Relaxed structures from a DFT study of Te on N's site at the inversion domain boundary of the type IDB* on (10-10) in AlN (P63mc)

They can include metastable forms and reference structures, such as a clean host or a free molecule. Learned potentials proposed many of the starting structures, and made any amorphous part.

A guest at one site (Al168N167Te, charge +1), relaxed in r2SCAN:
336
Lattice="9.3213 0 0 0 9.9579 0 0 0 37.7299" pbc="T T T"
N 3.144 3.037 0.743
N 9.283 3.037 0.743
N 6.214 3.036 0.846
Al 6.214 4.931 0.847
Al 0.008 4.958 0.827
Al 3.098 4.958 0.826
N 3.15 8.025 0.816
N 6.214 8.016 0.846
N 9.277 8.025 0.816
Al 3.157 9.893 0.803
Al 6.214 9.921 0.837
Al 9.27 9.893 0.804
Al 1.553 2.271 1.302
Al 1.553 7.54 1.642
N 1.553 0.437 1.691
Al 4.659 2.459 1.742
Al 7.768 2.459 1.742
N 1.553 5.666 1.675
Al 4.672 7.412 1.741
Al 7.756 7.412 1.741
N 4.662 0.558 1.756
N 7.765 0.559 1.756
N 4.653 5.509 1.763
N 7.775 5.509 1.763
Te 1.553 3.183 3.528
N 4.697 8.029 3.533
N 7.73 8.029 3.533
Al 4.702 9.898 3.535
Al 7.725 9.898 3.535
N 4.71 3.04 3.57
N 7.717 3.04 3.57
Al 4.653 4.962 3.574
Al 7.775 4.962 3.574
Al 1.553 5.66 3.555
N 1.553 7.94 3.553
Al 1.553 9.925 3.556
N 3.151 0.436 4.501
N 9.277 0.436 4.501
N 6.214 0.568 4.477
Al 6.214 2.468 4.474
N 6.214 5.526 4.471
N 3.169 5.673 4.506
N 9.259 5.673 4.506
Al 6.214 7.415 4.464
Al 3.19 7.545 4.515
Al 9.238 7.545 4.515
Al 3.438 2.273 4.685
Al 8.989 2.273 4.685
N 3.164 3.055 6.346
N 6.214 3.052 6.281
N 9.264 3.055 6.346
Al 3.121 4.963 6.275
Al 6.214 4.951 6.284
Al 9.306 4.963 6.275
N 3.111 8.036 6.317
N 6.214 8.032 6.258
N 9.316 8.035 6.317
Al 6.214 9.923 6.29
Al 3.112 9.895 6.35
Al 9.315 9.895 6.351
N 1.553 0.565 7.149
N 1.553 5.503 7.137
N 4.67 0.561 7.163
N 7.757 0.561 7.163
Al 1.553 2.484 7.163
Al 4.697 2.485 7.233
Al 7.73 2.485 7.233
N 4.669 5.525 7.156
N 7.758 5.525 7.156
Al 1.553 7.421 7.161
Al 4.674 7.437 7.166
Al 7.753 7.437 7.166
Al 1.553 0.652 9.048
N 1.553 2.569 9.033
Al 1.553 5.605 9.038
Al 4.663 5.619 9.047
Al 7.764 5.619 9.047
N 1.553 7.526 9.024
N 4.664 7.54 9.031
N 7.763 7.54 9.031
Al 4.664 0.632 9.063
Al 7.763 0.632 9.063
N 4.672 2.552 9.077
N 7.755 2.552 9.077
N 0.004 0.05 9.897
N 3.102 0.05 9.897
N 6.214 0.045 9.913
Al 0 3.144 9.916
Al 3.106 3.144 9.916
Al 6.214 3.148 9.945
N 3.108 5.03 9.898
N 6.214 5.033 9.908
N 9.319 5.03 9.898
Al 0.002 8.116 9.899
Al 3.104 8.116 9.899
Al 6.214 8.117 9.911
Al 0.001 0.649 11.708
Al 3.105 0.649 11.708
Al 6.214 0.65 11.717
N 0.001 2.546 11.698
N 3.105 2.546 11.698
N 6.214 2.545 11.717
Al 0 5.631 11.705
Al 3.106 5.631 11.705
Al 6.214 5.632 11.713
N 0 7.526 11.687
N 3.106 7.526 11.687
N 6.214 7.525 11.696
N 1.553 0.055 12.583
N 4.658 0.056 12.585
N 7.77 0.056 12.585
Al 1.553 3.136 12.598
Al 4.656 3.136 12.603
Al 7.771 3.136 12.603
N 1.553 5.036 12.581
N 4.658 5.036 12.584
N 7.769 5.036 12.584
Al 1.553 8.114 12.59
Al 4.658 8.114 12.593
Al 7.769 8.114 12.593
Al 1.553 0.647 14.384
Al 4.659 0.647 14.386
Al 7.769 0.647 14.386
N 1.553 2.545 14.379
N 4.658 2.545 14.382
N 7.769 2.545 14.382
Al 1.553 5.626 14.383
Al 4.659 5.626 14.385
Al 7.768 5.626 14.385
N 1.553 7.524 14.374
N 4.659 7.524 14.376
N 7.768 7.524 14.376
N 0 0.055 15.268
N 3.106 0.055 15.268
N 6.214 0.055 15.267
Al 0.001 3.136 15.279
Al 3.105 3.136 15.279
Al 6.214 3.136 15.278
N 0 5.035 15.267
N 3.106 5.035 15.267
N 6.214 5.035 15.266
Al 0 8.115 15.275
Al 3.106 8.115 15.275
Al 6.214 8.115 15.274
Al 0 0.647 17.065
Al 3.106 0.647 17.065
Al 6.214 0.647 17.064
N 0 2.545 17.062
N 3.106 2.545 17.062
N 6.214 2.545 17.061
Al 0 5.626 17.064
Al 3.106 5.626 17.064
Al 6.214 5.626 17.064
N 0 7.524 17.059
N 3.106 7.524 17.059
N 6.214 7.524 17.058
N 4.66 0.056 17.95
N 7.767 0.056 17.95
N 4.66 5.035 17.95
N 7.767 5.035 17.95
N 1.553 0.056 17.951
Al 1.553 3.137 17.957
Al 4.66 3.137 17.957
Al 7.767 3.137 17.957
N 1.553 5.035 17.95
Al 1.553 8.115 17.956
Al 4.66 8.115 17.955
Al 7.767 8.115 17.955
Al 1.553 0.648 19.744
Al 4.66 0.648 19.744
Al 7.767 0.648 19.744
N 1.553 2.546 19.743
N 4.66 2.546 19.743
N 7.767 2.546 19.743
Al 1.553 5.627 19.744
Al 4.66 5.627 19.744
Al 7.767 5.627 19.744
N 1.553 7.525 19.742
N 4.66 7.525 19.742
N 7.767 7.525 19.742
N -0.001 0.058 20.633
N 3.107 0.058 20.633
N 6.214 0.058 20.633
Al -0.001 3.139 20.635
Al 3.107 3.139 20.635
Al 6.214 3.138 20.635
N -0.001 5.037 20.633
N 3.107 5.037 20.633
N 6.214 5.037 20.632
Al -0.001 8.117 20.635
Al 3.107 8.117 20.635
Al 6.214 8.117 20.634
Al -0.001 0.649 22.425
Al 3.107 0.649 22.425
Al 6.214 0.649 22.425
N -0.001 2.549 22.425
N 3.107 2.549 22.425
N 6.214 2.549 22.425
Al -0.001 5.628 22.425
Al 3.107 5.628 22.425
Al 6.214 5.628 22.425
N -0.001 7.528 22.425
N 3.107 7.528 22.425
N 6.214 7.528 22.425
N 1.553 0.061 23.315
N 4.66 0.061 23.315
N 7.767 0.061 23.315
Al 1.553 3.144 23.309
Al 4.66 3.144 23.31
Al 7.767 3.144 23.31
N 1.553 5.04 23.315
N 4.66 5.04 23.315
N 7.767 5.04 23.315
Al 1.553 8.123 23.31
Al 4.66 8.123 23.31
Al 7.767 8.123 23.31
Al 1.553 0.657 25.109
Al 4.66 0.657 25.11
Al 7.767 0.657 25.11
N 1.553 2.545 25.104
N 4.66 2.545 25.104
N 7.767 2.545 25.104
Al 1.553 5.636 25.109
Al 4.66 5.636 25.109
Al 7.767 5.636 25.109
N 1.553 7.524 25.104
N 4.66 7.524 25.105
N 7.767 7.524 25.105
N 0 0.074 25.971
N 3.106 0.074 25.971
N 6.214 0.074 25.971
Al 0 3.134 25.963
Al 3.106 3.134 25.963
Al 6.214 3.134 25.963
N 0 5.053 25.971
N 3.106 5.053 25.971
N 6.214 5.053 25.971
Al 0 8.112 25.964
Al 3.106 8.112 25.964
Al 6.214 8.112 25.964
N 0 3.038 27.844
N 3.106 3.038 27.844
N 6.214 3.038 27.844
Al 0 4.957 27.843
Al 3.106 4.957 27.843
Al 6.214 4.957 27.843
N 0 8.017 27.846
N 3.106 8.017 27.846
N 6.214 8.017 27.846
Al 0 9.935 27.844
Al 3.106 9.935 27.844
Al 6.214 9.936 27.844
N 1.553 0.564 28.714
N 4.66 0.565 28.712
N 7.768 0.565 28.712
Al 1.553 2.453 28.696
Al 4.659 2.453 28.693
Al 7.768 2.453 28.693
N 1.553 5.544 28.714
N 4.66 5.544 28.712
N 7.768 5.544 28.712
Al 1.553 7.432 28.699
Al 4.66 7.432 28.698
Al 7.768 7.432 28.698
N 1.553 3.047 30.501
N 4.658 3.047 30.496
N 7.769 3.047 30.496
Al 1.553 4.943 30.499
Al 4.66 4.943 30.497
Al 7.768 4.943 30.497
N 1.553 8.025 30.505
N 4.659 8.025 30.503
N 7.769 8.025 30.503
Al 1.553 9.921 30.499
Al 4.659 9.921 30.497
Al 7.768 9.921 30.497
N -0.001 0.557 31.395
N 3.107 0.557 31.395
N 6.214 0.557 31.389
Al 3.107 2.457 31.379
Al 6.214 2.457 31.369
Al 9.32 2.457 31.379
N -0.001 5.536 31.395
N 3.107 5.536 31.395
N 6.214 5.538 31.39
Al 0 7.436 31.386
Al 3.107 7.436 31.386
Al 6.214 7.436 31.381
N 3.109 3.045 33.181
N 6.214 3.048 33.163
N 9.319 3.045 33.181
Al 3.108 4.945 33.177
Al 6.214 4.946 33.17
Al 9.319 4.945 33.177
N -0.001 8.024 33.19
N 3.107 8.024 33.19
N 6.214 8.025 33.183
Al 3.108 9.921 33.176
Al 6.214 9.921 33.17
Al 9.32 9.921 33.176
Al 4.672 2.455 34.046
Al 7.756 2.455 34.046
N 1.553 0.553 34.08
N 4.663 0.555 34.077
N 7.764 0.555 34.077
Al 1.553 2.452 34.052
N 1.553 5.535 34.081
N 4.663 5.536 34.079
N 7.764 5.536 34.079
Al 1.553 7.433 34.072
Al 4.664 7.433 34.067
Al 7.764 7.433 34.067
N 4.689 3.05 35.838
N 7.739 3.05 35.838
N 1.553 3.039 35.857
Al 1.553 4.944 35.86
Al 4.669 4.947 35.861
Al 7.758 4.947 35.861
N 1.553 8.021 35.882
N 4.667 8.021 35.871
N 7.76 8.021 35.871
Al 1.553 9.919 35.86
Al 4.669 9.917 35.855
Al 7.758 9.917 35.855
Al 3.147 2.459 36.68
Al 9.28 2.459 36.68
Al 3.118 7.423 36.746
Al 9.31 7.423 36.746
N 3.113 0.559 36.761
N 6.214 0.552 36.78
N 9.315 0.559 36.761
Al 6.214 2.455 36.763
N 3.112 5.528 36.764
N 6.214 5.53 36.789
N 9.316 5.528 36.764
Al 6.214 7.43 36.769

A guest at one site (Al168N167Te, charge +1), relaxed in r2SCAN:
336
Lattice="9.3213 0 0 0 9.9579 0 0 0 37.7299" pbc="T T T"
Te 0 3.173 0.834
N 3.144 8.018 0.841
N 6.177 8.018 0.841
Al 3.148 9.887 0.842
Al 6.172 9.887 0.842
N 3.158 3.03 0.877
N 6.163 3.03 0.877
Al 3.1 4.95 0.881
Al 6.221 4.95 0.881
Al 0 5.65 0.862
N 0 7.929 0.861
Al 0 9.913 0.861
N 1.597 0.428 1.808
N 7.724 0.428 1.808
N 4.66 0.556 1.784
Al 4.66 2.459 1.786
N 4.66 5.514 1.782
N 1.616 5.66 1.815
N 7.705 5.66 1.815
Al 4.66 7.406 1.778
Al 1.637 7.533 1.828
Al 7.684 7.533 1.828
Al 1.886 2.268 1.994
Al 7.435 2.268 1.994
N 4.66 3.029 3.593
Al 4.66 4.941 3.592
Al 1.568 4.955 3.581
Al 7.753 4.955 3.581
N 1.558 8.019 3.626
N 4.66 8.012 3.57
N 7.762 8.019 3.626
Al 1.558 9.887 3.649
Al 4.66 9.913 3.592
Al 7.763 9.887 3.649
N 1.61 3.032 3.657
N 7.711 3.032 3.657
N 0 0.555 4.486
N 3.117 0.552 4.495
N 6.204 0.552 4.495
Al 0 2.45 4.498
N 0 5.508 4.468
N 3.115 5.524 4.491
N 6.206 5.524 4.491
Al 0 7.405 4.498
Al 3.12 7.415 4.502
Al 6.201 7.415 4.502
Al 3.143 2.448 4.566
Al 6.178 2.448 4.566
N 0 3.046 6.281
N 3.119 3.055 6.322
N 6.201 3.055 6.322
Al 0 4.934 6.291
Al 3.11 4.943 6.306
Al 6.211 4.943 6.306
N 0 8.026 6.275
N 3.112 8.027 6.28
N 6.209 8.027 6.28
Al 0 9.916 6.305
Al 3.112 9.913 6.312
Al 6.209 9.913 6.312
N 1.554 0.544 7.149
N 7.767 0.544 7.149
N 1.55 5.524 7.144
N 7.77 5.524 7.144
N 4.66 0.545 7.163
Al 1.551 2.465 7.166
Al 4.66 2.465 7.199
Al 7.77 2.465 7.166
N 4.66 5.529 7.155
Al 1.553 7.441 7.154
Al 4.66 7.443 7.164
Al 7.767 7.441 7.154
Al 1.553 0.639 9.042
Al 7.768 0.639 9.042
N 1.552 2.558 9.031
N 7.769 2.558 9.031
Al 1.552 5.619 9.035
Al 4.66 5.622 9.043
Al 7.769 5.619 9.035
N 1.553 7.539 9.021
N 4.66 7.542 9.03
N 7.767 7.539 9.021
Al 4.66 0.634 9.054
N 4.66 2.553 9.053
N 0 0.051 9.893
N 3.104 0.05 9.898
N 6.217 0.05 9.898
Al 0 3.143 9.899
Al 3.104 3.143 9.904
Al 6.217 3.143 9.904
N 0 5.032 9.891
N 3.105 5.032 9.892
N 6.216 5.032 9.893
Al 0 8.121 9.893
Al 3.105 8.121 9.897
Al 6.216 8.121 9.897
Al 0 0.651 11.697
Al 3.105 0.652 11.7
Al 6.215 0.652 11.7
N 0 2.547 11.686
N 3.105 2.547 11.689
N 6.216 2.547 11.689
Al 0 5.631 11.695
Al 3.106 5.63 11.696
Al 6.215 5.63 11.696
N 0 7.526 11.681
N 3.106 7.526 11.684
N 6.215 7.526 11.684
N 1.552 0.056 12.576
N 4.66 0.057 12.575
N 7.769 0.056 12.576
Al 1.552 3.136 12.585
Al 4.66 3.136 12.584
Al 7.769 3.136 12.585
N 1.552 5.036 12.574
N 4.66 5.036 12.573
N 7.768 5.036 12.574
Al 1.553 8.115 12.581
Al 4.66 8.115 12.581
Al 7.768 8.115 12.581
Al 1.553 0.647 14.373
Al 4.66 0.647 14.373
Al 7.768 0.647 14.373
N 1.553 2.545 14.369
N 4.66 2.545 14.368
N 7.768 2.545 14.369
Al 1.553 5.626 14.372
Al 4.66 5.626 14.371
Al 7.768 5.626 14.372
N 1.553 7.524 14.366
N 4.66 7.524 14.366
N 7.768 7.524 14.366
N 0 0.055 15.258
N 3.107 0.055 15.257
N 6.214 0.055 15.257
Al 0 3.136 15.265
Al 3.107 3.136 15.264
Al 6.214 3.136 15.264
N 0 5.035 15.257
N 3.107 5.035 15.257
N 6.214 5.035 15.257
Al 0 8.115 15.263
Al 3.107 8.115 15.262
Al 6.214 8.115 15.262
N 3.107 2.545 17.05
N 6.214 2.545 17.05
N 0 7.524 17.049
N 3.107 7.524 17.049
N 6.214 7.524 17.049
Al 0 0.646 17.052
Al 3.107 0.646 17.051
Al 6.214 0.646 17.051
N 0 2.545 17.051
Al 0 5.626 17.051
Al 3.107 5.626 17.051
Al 6.214 5.626 17.051
N 1.553 0.056 17.94
N 4.66 0.056 17.94
N 7.767 0.056 17.94
Al 1.553 3.136 17.943
Al 4.66 3.136 17.943
Al 7.767 3.136 17.943
N 1.553 5.035 17.94
N 4.66 5.035 17.94
N 7.767 5.035 17.94
Al 1.553 8.115 17.943
Al 4.66 8.115 17.943
Al 7.767 8.115 17.943
Al 1.553 0.647 19.731
Al 4.66 0.647 19.731
Al 7.767 0.647 19.731
N 1.553 2.546 19.732
N 4.66 2.546 19.732
N 7.767 2.546 19.732
Al 1.553 5.626 19.731
Al 4.66 5.626 19.731
Al 7.767 5.626 19.731
N 1.553 7.525 19.732
N 4.66 7.525 19.732
N 7.767 7.525 19.732
N 0 0.057 20.623
N 3.107 0.057 20.623
N 6.214 0.057 20.623
Al 0 3.138 20.621
Al 3.107 3.138 20.621
Al 6.214 3.138 20.621
N 0 5.036 20.622
N 3.107 5.036 20.622
N 6.214 5.036 20.622
Al 0 8.117 20.622
Al 3.107 8.117 20.622
Al 6.214 8.117 20.622
Al 0 0.648 22.412
Al 3.107 0.648 22.412
Al 6.214 0.648 22.412
N 0 2.548 22.414
N 3.107 2.548 22.414
N 6.214 2.548 22.414
Al 0 5.627 22.411
Al 3.107 5.627 22.412
Al 6.214 5.627 22.412
N 0 7.527 22.414
N 3.107 7.527 22.415
N 6.214 7.527 22.415
N 1.553 0.059 23.305
N 4.66 0.059 23.305
N 7.768 0.059 23.305
Al 1.553 3.143 23.296
Al 4.66 3.143 23.296
Al 7.768 3.143 23.296
N 1.553 5.038 23.305
N 4.66 5.038 23.305
N 7.768 5.038 23.305
Al 1.553 8.122 23.297
Al 4.66 8.122 23.297
Al 7.768 8.122 23.297
Al 1.553 0.655 25.097
Al 4.66 0.655 25.097
Al 7.768 0.655 25.097
N 1.552 2.543 25.093
N 4.66 2.543 25.093
N 7.768 2.543 25.093
Al 1.553 5.635 25.096
Al 4.66 5.635 25.096
Al 7.768 5.635 25.096
N 1.553 7.523 25.095
N 4.66 7.523 25.095
N 7.768 7.523 25.095
Al 0 3.132 25.95
Al 3.106 3.132 25.947
Al 6.215 3.132 25.947
N 0 0.072 25.963
N 3.107 0.072 25.962
N 6.214 0.072 25.962
N 0 5.051 25.963
N 3.107 5.052 25.96
N 6.214 5.052 25.96
Al 0 8.11 25.953
Al 3.106 8.11 25.951
Al 6.215 8.11 25.951
N 0 3.034 27.834
N 3.105 3.034 27.829
N 6.216 3.034 27.829
Al 0 4.953 27.833
Al 3.106 4.953 27.83
Al 6.215 4.953 27.83
N 0 8.013 27.838
N 3.106 8.013 27.836
N 6.215 8.013 27.836
Al 0 9.931 27.833
Al 3.106 9.931 27.831
Al 6.215 9.931 27.831
N 1.553 0.56 28.706
N 4.66 0.56 28.7
N 7.767 0.56 28.706
Al 1.554 2.448 28.68
Al 4.66 2.448 28.671
Al 7.767 2.448 28.68
N 1.554 5.539 28.706
N 4.66 5.54 28.7
N 7.767 5.539 28.706
Al 1.553 7.427 28.688
Al 4.66 7.427 28.683
Al 7.768 7.427 28.688
N 1.556 3.04 30.488
N 4.66 3.043 30.47
N 7.765 3.04 30.488
Al 1.555 4.937 30.489
Al 4.66 4.938 30.482
Al 7.766 4.937 30.489
N 1.553 8.018 30.498
N 4.66 8.019 30.49
N 7.767 8.018 30.498
Al 1.554 9.913 30.488
Al 4.66 9.912 30.482
Al 7.767 9.913 30.488
N 0 0.547 31.388
N 3.11 0.549 31.384
N 6.211 0.549 31.384
Al 0 2.447 31.358
Al 3.118 2.45 31.352
Al 6.203 2.45 31.352
N 0 5.528 31.388
N 3.11 5.53 31.387
N 6.211 5.53 31.387
Al 0 7.428 31.378
Al 3.11 7.428 31.373
Al 6.211 7.428 31.373
N 3.136 3.042 33.145
N 6.185 3.042 33.145
N 0 3.032 33.164
Al 0 4.937 33.168
Al 3.116 4.939 33.168
Al 6.205 4.939 33.168
N 0 8.013 33.19
N 3.114 8.014 33.178
N 6.207 8.014 33.178
Al 0 9.911 33.168
Al 3.116 9.91 33.163
Al 6.205 9.91 33.163
Al 1.594 2.451 33.987
Al 7.727 2.451 33.987
N 4.66 0.544 34.088
N 1.559 0.551 34.069
N 7.761 0.551 34.069
Al 4.66 2.447 34.07
N 1.558 5.521 34.072
N 4.66 5.522 34.097
N 7.762 5.521 34.072
Al 1.564 7.415 34.054
Al 4.66 7.422 34.076
Al 7.756 7.415 34.054
N 1.591 3.028 35.78
N 7.729 3.028 35.78
Al 1.604 9.883 35.841
Al 7.717 9.883 35.841
N 4.66 3.027 35.883
Al 1.545 4.949 35.864
Al 4.66 4.922 35.884
Al 7.776 4.949 35.864
N 1.597 8.016 35.854
N 4.66 8.007 35.884
N 7.724 8.016 35.854
Al 4.66 9.912 35.874
Al 0 2.263 36.338
N 0 0.427 36.728
N 0 5.657 36.712
Al 0 7.531 36.679
N 3.109 0.549 36.794
N 6.212 0.549 36.794
Al 3.106 2.449 36.78
Al 6.215 2.449 36.78
N 3.099 5.5 36.801
N 6.221 5.5 36.801
Al 3.118 7.403 36.78
Al 6.202 7.403 36.78

A guest at one site (Al168N167Te, charge +1), relaxed in r2SCAN:
336
Lattice="9.3213 0 0 0 9.9579 0 0 0 37.7299" pbc="T T T"
N 0 3.047 0.857
N 3.107 3.047 0.857
N 6.214 3.047 0.857
Al 0 4.946 0.854
Al 3.107 4.946 0.854
Al 6.214 4.946 0.854
N 0 8.026 0.858
N 3.107 8.026 0.858
N 6.214 8.026 0.858
Al 0 9.924 0.854
Al 3.107 9.924 0.854
Al 6.214 9.924 0.854
N 1.553 0.557 1.748
N 4.66 0.557 1.748
N 7.768 0.557 1.748
Al 1.553 2.455 1.744
Al 4.66 2.455 1.744
Al 7.768 2.455 1.744
N 1.553 5.536 1.749
N 4.66 5.536 1.749
N 7.768 5.536 1.749
Al 1.553 7.434 1.745
Al 4.66 7.434 1.745
Al 7.768 7.434 1.745
N 1.552 3.045 3.539
N 4.66 3.045 3.539
N 7.769 3.045 3.539
Al 1.553 4.945 3.535
Al 4.66 4.945 3.535
Al 7.768 4.945 3.535
N 1.553 8.024 3.541
N 4.66 8.024 3.541
N 7.768 8.024 3.541
Al 1.553 9.923 3.535
Al 4.66 9.923 3.535
Al 7.768 9.923 3.535
N 0 0.554 4.433
N 3.106 0.554 4.43
N 6.215 0.554 4.43
Al 0 2.45 4.419
Al 3.106 2.45 4.416
Al 6.215 2.45 4.416
N 0 5.533 4.433
N 3.106 5.533 4.431
N 6.214 5.533 4.431
Al 0 7.429 4.421
Al 3.106 7.429 4.42
Al 6.215 7.429 4.42
N 0 3.05 6.22
N 3.105 3.05 6.215
N 6.216 3.05 6.215
Al 0 4.938 6.223
Al 3.106 4.938 6.22
Al 6.215 4.938 6.22
N 0 8.028 6.223
N 3.105 8.027 6.22
N 6.215 8.027 6.22
Al 0 9.916 6.222
Al 3.106 9.915 6.219
Al 6.215 9.915 6.219
N 1.554 0.541 7.09
N 4.66 0.538 7.083
N 7.767 0.541 7.09
Al 1.554 2.46 7.071
Al 4.66 2.458 7.06
Al 7.767 2.46 7.071
N 1.554 5.521 7.092
N 4.66 5.522 7.087
N 7.767 5.521 7.092
Al 1.553 7.442 7.078
Al 4.66 7.442 7.072
Al 7.768 7.442 7.078
N 4.661 2.561 8.938
Al 1.555 0.642 8.959
Al 4.661 0.642 8.951
Al 7.766 0.642 8.959
N 1.555 2.563 8.958
N 7.766 2.563 8.958
Al 1.554 5.623 8.959
Al 4.661 5.625 8.953
Al 7.767 5.623 8.959
N 1.553 7.541 8.967
N 4.661 7.541 8.959
N 7.768 7.541 8.967
N 0 0.058 9.834
N 3.111 0.056 9.833
N 6.21 0.056 9.833
Al 3.118 3.148 9.789
Al 6.203 3.148 9.789
Al 0 3.15 9.795
N 0 5.039 9.836
N 3.11 5.037 9.832
N 6.211 5.037 9.832
Al 0 8.127 9.816
Al 3.11 8.127 9.81
Al 6.211 8.127 9.81
Al 0 0.66 11.616
Al 3.117 0.657 11.616
Al 6.205 0.657 11.616
N 0 2.562 11.608
N 3.136 2.552 11.588
N 6.185 2.552 11.588
Al 0 5.643 11.617
Al 3.116 5.645 11.612
Al 6.205 5.645 11.612
N 0 7.539 11.634
N 3.114 7.539 11.622
N 6.207 7.539 11.622
Al 1.594 3.142 12.429
Al 7.727 3.142 12.429
N 1.559 0.074 12.515
N 4.661 0.072 12.54
N 7.762 0.074 12.515
Al 4.661 3.147 12.511
N 1.56 5.044 12.513
N 7.762 5.044 12.513
N 4.661 5.051 12.532
Al 1.564 8.136 12.496
Al 4.661 8.129 12.518
Al 7.757 8.136 12.496
N 1.592 2.568 14.223
N 7.729 2.568 14.223
Al 1.545 0.647 14.308
Al 7.776 0.647 14.308
Al 4.661 0.674 14.328
N 4.661 2.569 14.326
Al 4.661 5.641 14.318
Al 1.604 5.67 14.285
Al 7.717 5.67 14.285
N 1.597 7.538 14.297
N 4.661 7.547 14.327
N 7.724 7.538 14.297
Al 0 3.333 14.781
Al 0 8.023 15.123
N 3.1 0.096 15.244
N 6.222 0.096 15.244
Al 3.106 3.146 15.223
Al 6.215 3.146 15.223
N 3.109 5.047 15.237
N 6.212 5.047 15.237
N 0 5.168 15.171
Al 3.118 8.151 15.223
Al 6.203 8.151 15.223
N 0 9.897 15.155
Te 0 2.424 17.007
Al 0 5.642 17.034
Al 3.148 5.668 17.015
Al 6.173 5.668 17.015
N 3.144 7.537 17.015
N 6.177 7.537 17.015
N 0 7.626 17.034
Al 0 9.904 17.035
Al 3.1 0.647 17.055
Al 6.221 0.647 17.055
N 3.158 2.567 17.05
N 6.163 2.567 17.05
N 4.661 0.083 17.956
Al 4.661 3.138 17.96
N 4.661 5.041 17.958
N 1.597 5.169 17.981
N 7.724 5.169 17.981
Al 1.637 8.022 18.002
Al 7.684 8.022 18.002
Al 4.661 8.149 17.952
N 1.616 9.896 17.989
N 7.705 9.896 17.989
Al 1.886 3.329 18.168
Al 7.435 3.329 18.168
N 4.661 7.544 19.743
Al 1.568 0.644 19.754
Al 7.753 0.644 19.754
Al 4.661 0.658 19.764
N 1.61 2.566 19.83
N 4.661 2.569 19.766
N 7.711 2.566 19.83
Al 4.661 5.644 19.763
Al 1.558 5.67 19.82
Al 7.763 5.67 19.82
N 1.558 7.537 19.799
N 7.763 7.537 19.799
N 0 0.091 20.642
N 3.115 0.074 20.665
N 6.206 0.074 20.665
Al 0 3.145 20.676
Al 3.143 3.147 20.743
Al 6.178 3.147 20.743
N 0 5.043 20.659
N 3.117 5.046 20.668
N 6.204 5.046 20.668
Al 0 8.149 20.676
Al 3.12 8.138 20.68
Al 6.201 8.138 20.68
Al 0 0.661 22.46
Al 3.111 0.652 22.475
Al 6.21 0.652 22.475
N 0 2.56 22.458
N 3.12 2.552 22.498
N 6.201 2.552 22.498
Al 0 5.636 22.472
Al 3.112 5.64 22.478
Al 6.209 5.64 22.478
N 0 7.538 22.452
N 3.112 7.537 22.457
N 6.209 7.537 22.457
N 1.551 0.066 23.344
N 7.77 0.066 23.344
N 1.554 5.046 23.348
N 7.767 5.046 23.348
N 4.661 0.062 23.357
Al 1.551 3.148 23.366
Al 7.77 3.148 23.366
Al 4.661 3.15 23.398
N 4.661 5.045 23.36
Al 1.554 8.129 23.355
Al 4.661 8.128 23.365
Al 7.768 8.129 23.355
N 1.552 2.544 25.145
N 7.769 2.544 25.145
N 1.554 7.524 25.136
N 4.661 7.523 25.144
N 7.767 7.524 25.136
Al 1.552 0.655 25.157
Al 4.661 0.654 25.166
Al 7.769 0.655 25.157
N 4.661 2.542 25.166
Al 1.553 5.636 25.161
Al 4.661 5.637 25.169
Al 7.768 5.636 25.161
N 0 0.069 26.006
N 3.104 0.069 26.008
N 6.217 0.069 26.008
Al 0 3.13 26.019
Al 3.103 3.129 26.024
Al 6.218 3.129 26.024
N 0 5.05 26.008
N 3.105 5.049 26.011
N 6.216 5.049 26.011
Al 0 8.109 26.011
Al 3.105 8.109 26.015
Al 6.216 8.109 26.015
N 0 3.034 27.886
N 3.105 3.034 27.89
N 6.216 3.034 27.89
Al 0 4.954 27.896
Al 3.106 4.953 27.899
Al 6.215 4.953 27.899
N 0 8.011 27.88
N 3.106 8.011 27.883
N 6.215 8.011 27.883
Al 0 9.931 27.893
Al 3.106 9.931 27.895
Al 6.215 9.931 27.895
N 4.66 0.561 28.749
Al 1.553 7.429 28.749
Al 4.66 7.429 28.749
Al 7.768 7.429 28.749
N 1.553 0.561 28.75
N 7.768 0.561 28.75
Al 1.552 2.449 28.753
Al 4.66 2.449 28.752
Al 7.769 2.449 28.753
N 1.553 5.541 28.752
N 4.66 5.541 28.751
N 7.768 5.541 28.752
N 1.553 3.045 30.542
N 4.66 3.045 30.541
N 7.768 3.045 30.542
N 1.553 8.024 30.539
N 4.66 8.024 30.539
N 7.768 8.024 30.539
Al 1.553 9.92 30.55
Al 4.66 9.92 30.549
Al 7.768 9.92 30.55
Al 1.553 4.941 30.551
Al 4.66 4.941 30.551
Al 7.768 4.941 30.551
N 0 0.556 31.431
N 3.107 0.556 31.43
N 6.214 0.556 31.43
Al 0 2.456 31.437
Al 3.107 2.456 31.436
Al 6.214 2.456 31.436
N 0 5.536 31.431
N 3.107 5.536 31.431
N 6.214 5.536 31.431
Al 0 7.435 31.435
Al 3.107 7.435 31.434
Al 6.214 7.435 31.434
N 0 3.047 33.224
N 3.107 3.047 33.223
N 6.214 3.047 33.223
Al 0 4.945 33.226
Al 3.107 4.945 33.225
Al 6.214 4.945 33.225
N 0 8.026 33.223
N 3.107 8.026 33.222
N 6.214 8.026 33.222
Al 0 9.924 33.225
Al 3.107 9.924 33.225
Al 6.214 9.924 33.225
N 1.553 0.558 34.113
N 4.66 0.558 34.113
N 7.767 0.558 34.113
Al 1.553 2.456 34.116
Al 4.66 2.456 34.116
Al 7.767 2.456 34.116
N 1.553 5.537 34.113
N 4.66 5.537 34.113
N 7.767 5.537 34.113
Al 1.553 7.435 34.116
Al 4.66 7.435 34.116
Al 7.767 7.435 34.116
N 1.553 3.048 35.905
N 4.66 3.047 35.905
N 7.767 3.048 35.905
Al 1.553 4.946 35.904
Al 4.66 4.946 35.904
Al 7.767 4.946 35.904
N 1.553 8.026 35.905
N 4.66 8.026 35.905
N 7.767 8.026 35.905
Al 1.553 9.925 35.904
Al 4.66 9.925 35.904
Al 7.767 9.925 35.904
N 0 0.558 36.795
N 3.107 0.558 36.796
N 6.214 0.558 36.796
Al 0 2.456 36.795
Al 3.107 2.456 36.795
Al 6.214 2.456 36.795
N 0 5.537 36.796
N 3.107 5.537 36.796
N 6.214 5.537 36.796
Al 0 7.435 36.796
Al 3.107 7.435 36.796
Al 6.214 7.435 36.796
